Relaxed surfaces of Ca2Ta3N6 (C2/m)

Miller indices refer to the conventional cell with roughly a = 5.4 Å, b = 9.3 Å, c = 5.9 Å, beta = 107.7°. A slab's termination, or an adsorbate's site, needn't be the most stable one. Unless it was free, the lattice is the bulk crystal's, which may come from another functional.

A (10-1) slab with O added as an adsorbate (8 Ca, 24 N, 1 O and 12 Ta atoms), relaxed in r2SCAN with the first 22 atoms held:
45
Lattice="6.6894 0 0 0 9.3303 0 0 0 22.1804" pbc="T T F"
N 1.961 0 6.184
Ca 6.636 1.709 6.254
Ca 6.636 7.621 6.254
N 1.971 3.064 6.372
N 1.971 6.267 6.372
N 4.837 0 6.539
Ta 3.213 1.527 6.642
N 4.697 3.085 6.611
Ta 3.204 4.665 6.585
N 4.697 6.245 6.611
Ta 3.213 7.804 6.642
N 3.273 4.665 8.526
Ta 4.999 0 8.644
N 3.342 1.57 8.577
Ta 4.858 3.137 8.644
Ta 4.858 6.193 8.644
N 3.342 7.761 8.577
N 6.263 1.603 8.771
Ca 1.408 3.11 8.772
Ca 1.408 6.22 8.772
N 6.263 7.728 8.771
N 6.253 4.665 8.91
N 4.86 0 10.748
N 4.826 3.063 10.859
N 4.825 6.268 10.859
N 1.003 0 11.038
Ca 2.967 1.523 10.952
Ca 2.964 7.809 10.951
Ta 6.316 1.469 11.11
N 1.031 3.092 11.112
Ta 6.019 4.664 11.086
N 1.03 6.239 11.113
Ta 6.311 7.857 11.11
N 6.405 1.622 13.077
Ta 1.223 3.129 13.051
N 6.225 4.663 13.104
Ta 1.221 6.204 13.052
N 6.403 7.705 13.078
N 2.457 1.643 13.288
N 2.457 7.687 13.287
Ca 4.45 2.918 13.546
N 2.449 4.666 13.503
Ca 4.446 6.408 13.545
Ta 1.187 0.002 13.61
O 1.014 0.001 15.339

A (10-1) slab with O added as an adsorbate (8 Ca, 24 N, 1 O and 12 Ta atoms), relaxed in r2SCAN with the first 22 atoms held:
45
Lattice="6.6894 0 0 0 9.3303 0 0 0 22.1804" pbc="T T F"
N 1.961 0 6.184
Ca 6.636 1.709 6.254
Ca 6.636 7.621 6.254
N 1.971 3.064 6.372
N 1.971 6.267 6.372
N 4.837 0 6.539
Ta 3.213 1.527 6.642
N 4.697 3.085 6.611
Ta 3.204 4.665 6.585
N 4.697 6.245 6.611
Ta 3.213 7.804 6.642
N 3.273 4.665 8.526
Ta 4.999 0 8.644
N 3.342 1.57 8.577
Ta 4.858 3.137 8.644
Ta 4.858 6.193 8.644
N 3.342 7.761 8.577
N 6.263 1.603 8.771
Ca 1.408 3.11 8.772
Ca 1.408 6.22 8.772
N 6.263 7.728 8.771
N 6.253 4.665 8.91
N 4.839 9.327 10.725
N 4.834 3.058 10.831
N 4.799 6.308 10.86
Ca 2.933 7.836 10.912
Ta 6.238 1.548 11.14
Ca 2.944 1.727 11.098
Ta 6.16 4.543 11.105
N 1.032 6.257 11.111
Ta 6.158 7.753 11.056
N 1.108 0.064 11.208
N 0.922 3.12 11.16
N 6.251 1.383 13.044
N 6.34 7.71 13.048
Ta 1.172 0.024 13.147
N 6.172 4.753 13.073
Ta 1.146 6.223 13.058
N 2.401 7.737 13.297
Ca 4.375 6.314 13.442
N 2.344 1.599 13.468
Ta 1.055 3.183 13.561
N 2.331 4.713 13.672
Ca 4.654 2.786 14.047
O 0.072 3.051 15.088

A (10-1) slab (8 Ca, 24 N and 12 Ta atoms), relaxed in r2SCAN with the first 22 atoms held:
44
Lattice="6.6894 0 0 0 9.3303 0 0 0 22.1804" pbc="T T F"
N 1.961 0 6.184
Ca 6.636 1.709 6.254
Ca 6.636 7.621 6.254
N 1.971 3.064 6.372
N 1.971 6.267 6.372
N 4.837 0 6.539
Ta 3.213 1.527 6.642
N 4.697 3.085 6.611
Ta 3.204 4.665 6.585
N 4.697 6.245 6.611
Ta 3.213 7.804 6.642
N 3.273 4.665 8.526
Ta 4.999 0 8.644
N 3.342 1.57 8.577
Ta 4.858 3.137 8.644
Ta 4.858 6.193 8.644
N 3.342 7.761 8.577
N 6.263 1.603 8.771
Ca 1.408 3.11 8.772
Ca 1.408 6.22 8.772
N 6.263 7.728 8.771
N 6.253 4.665 8.91
N 4.796 0 10.771
Ca 2.95 1.555 10.908
N 4.786 3.062 10.91
N 4.786 6.268 10.91
Ca 2.95 7.775 10.908
Ta 6.189 1.53 11.036
Ta 6.048 4.665 11.034
Ta 6.189 7.8 11.036
N 1.016 3.095 11.103
N 1.016 6.235 11.103
N 1.084 0 11.155
Ta 1.143 3.14 13.038
Ta 1.143 6.19 13.038
Ta 1.153 0 13.095
N 6.348 1.58 13.067
N 6.212 4.665 13.144
N 6.348 7.75 13.068
N 2.384 1.601 13.309
N 2.384 7.729 13.31
Ca 4.41 2.956 13.425
Ca 4.41 6.373 13.425
N 2.398 4.665 13.492

A (131) slab with O added as an adsorbate (8 Ca, 24 N, 1 O and 12 Ta atoms), relaxed in r2SCAN with the first 22 atoms held:
45
Lattice="7.3711 0 0 3.4182 8.4566 0 0 0 22.1958" pbc="T T F"
N 5.868 7.048 6.149
Ca 3.609 0.992 6.27
Ca 8.399 6.409 6.258
N 1.168 1.38 6.411
N 7.189 4.277 6.395
N 5.971 0.226 6.475
Ta 6.759 2.284 6.604
N 4.745 3.069 6.604
Ta 5.393 5.112 6.612
N 3.368 5.912 6.643
Ta 4.086 7.923 6.637
N 6.647 2.243 8.538
N 5.337 5.063 8.557
Ta 3.247 5.81 8.625
N 3.988 7.894 8.58
N 3.927 1.065 8.704
Ta 4.596 2.976 8.66
Ta 5.809 0.182 8.765
Ca 1.661 1.633 8.784
Ca 7.705 4.459 8.768
N 8.751 6.611 8.81
N 2.694 3.84 8.904
N 5.943 0.157 10.768
N 3.353 5.841 10.783
N 4.643 3.093 10.868
Ca 5.698 5.298 10.968
Ta 2.805 3.912 11.057
N 8.04 4.652 11.13
Ta 8.68 6.709 11.119
Ca 4.315 8.038 11.071
Ta 4.051 1.012 11.178
N 2.027 1.752 11.16
N 6.766 7.499 11.244
N 8.775 6.516 13.029
N 4.046 1.163 13.088
Ta 1.807 1.799 13.112
N 2.612 3.762 13.069
Ta 8.002 4.569 13.085
N 6.227 5.423 13.4
N 7.443 2.649 13.523
Ca 4.995 3.334 13.472
Ta 6.651 7.397 13.516
N 4.862 8.348 13.498
Ca 6.175 0.009 14.047
O 7.563 7.759 15.055

A (131) slab with O added as an adsorbate (8 Ca, 24 N, 1 O and 12 Ta atoms), relaxed in r2SCAN with the first 22 atoms held:
45
Lattice="7.3711 0 0 3.4182 8.4566 0 0 0 22.1958" pbc="T T F"
N 5.868 7.048 6.149
Ca 3.609 0.992 6.27
Ca 8.399 6.409 6.258
N 1.168 1.38 6.411
N 7.189 4.277 6.395
N 5.971 0.226 6.475
Ta 6.759 2.284 6.604
N 4.745 3.069 6.604
Ta 5.393 5.112 6.612
N 3.368 5.912 6.643
Ta 4.086 7.923 6.637
N 6.647 2.243 8.538
N 5.337 5.063 8.557
Ta 3.247 5.81 8.625
N 3.988 7.894 8.58
N 3.927 1.065 8.704
Ta 4.596 2.976 8.66
Ta 5.809 0.182 8.765
Ca 1.661 1.633 8.784
Ca 7.705 4.459 8.768
N 8.751 6.611 8.81
N 2.694 3.84 8.904
N 5.951 0.154 10.817
N 3.332 5.852 10.826
N 4.633 3.044 10.876
Ca 4.347 8.017 10.943
N 8.145 4.685 11.029
Ca 5.741 5.136 10.993
Ta 4.121 1.137 11.133
N 2.047 1.767 11.131
Ta 2.62 3.955 11.103
Ta 8.717 6.625 11.152
N 6.711 7.401 11.219
N 4.038 1.073 13.116
Ta 1.824 1.792 13.082
N 2.601 3.743 13.109
N 8.604 6.705 13.114
Ta 6.568 7.303 13.152
N 6.177 5.415 13.344
N 4.832 8.317 13.352
N 7.45 2.579 13.528
Ca 6.387 0.252 13.574
Ca 4.944 3.361 13.554
Ta 8.084 4.587 13.704
O 8.264 4.773 15.426

A (131) slab (8 Ca, 24 N and 12 Ta atoms), relaxed in r2SCAN with the first 22 atoms held:
44
Lattice="7.3711 0 0 3.4182 8.4566 0 0 0 22.1958" pbc="T T F"
N 5.868 7.048 6.149
Ca 3.609 0.992 6.27
Ca 8.399 6.409 6.258
N 1.168 1.38 6.411
N 7.189 4.277 6.395
N 5.971 0.226 6.475
Ta 6.759 2.284 6.604
N 4.745 3.069 6.604
Ta 5.393 5.112 6.612
N 3.368 5.912 6.643
Ta 4.086 7.923 6.637
N 6.647 2.243 8.538
N 5.337 5.063 8.557
Ta 3.247 5.81 8.625
N 3.988 7.894 8.58
N 3.927 1.065 8.704
Ta 4.596 2.976 8.66
Ta 5.809 0.182 8.765
Ca 1.661 1.633 8.784
Ca 7.705 4.459 8.768
N 8.751 6.611 8.81
N 2.694 3.84 8.904
N 3.344 5.846 10.79
Ta 4.185 1.048 10.93
N 4.659 3.077 10.887
Ca 5.706 5.226 10.926
Ca 4.378 8.054 10.912
N 6.066 0.167 10.995
Ta 8.816 6.712 11.032
N 2.052 1.793 11.115
Ta 2.793 3.875 11.072
N 8.075 4.623 11.139
N 6.764 7.443 11.156
Ta 1.955 1.762 13.059
N 2.674 3.775 13.052
Ta 8.021 4.576 13.084
N 8.666 6.618 13.093
Ta 6.654 7.401 13.091
N 4.023 1.003 13.221
N 6.222 5.409 13.298
N 4.873 8.307 13.284
Ca 6.384 0.236 13.428
Ca 5.015 3.275 13.436
N 7.546 2.641 13.551
